Relaxed crystal structures

Rb2SnI6 (P4/mnc), relaxed in PBE:
{"group": "P4/mnc", "cell": {"a": 8.098, "c": 12.61}, "sites": [["Rb", "4d", 0, 0.5, 0.25], ["Sn", "2a", 0, 0, 0], ["I", "4e", 0, 0, 0.2331], ["I", "8h", 0.2989, 0.1987, 0]]}

Rb2PdAs2 (Cmcm), relaxed in PBE:
{"group": "Cmcm", "cell": {"a": 6.848, "b": 14.97, "c": 6.257}, "sites": [["Rb", "4c", 0, 0.7923, 0.25], ["Rb", "4c", 0, 0.4189, 0.25], ["Pd", "4a", 0, 0, 0], ["As", "8g", 0.1774, 0.1057, 0.25]]}

RbZn4As3 (P4/mmm), relaxed in PBE:
{"group": "P4/mmm", "cell": {"a": 4.202, "c": 10.539}, "sites": [["Rb", "1a", 0, 0, 0], ["Zn", "4i", 0, 0.5, 0.3431], ["As", "1b", 0, 0, 0.5], ["As", "2h", 0.5, 0.5, 0.2108]]}

RbMg4Bi3 (P4/mmm), relaxed in PBE:
{"group": "P4/mmm", "cell": {"a": 4.829, "c": 11.521}, "sites": [["Rb", "1a", 0, 0, 0], ["Mg", "4i", 0, 0.5, 0.3352], ["Bi", "1b", 0, 0, 0.5], ["Bi", "2h", 0.5, 0.5, 0.1909]]}

Rb2NiAs2 (Cmcm), relaxed in PBE:
{"group": "Cmcm", "cell": {"a": 6.951, "b": 14.463, "c": 5.992}, "sites": [["Rb", "4c", 0, 0.7914, 0.25], ["Rb", "4c", 0, 0.41, 0.25], ["Ni", "4a", 0, 0, 0], ["As", "8g", 0.1757, 0.0951, 0.25]]}
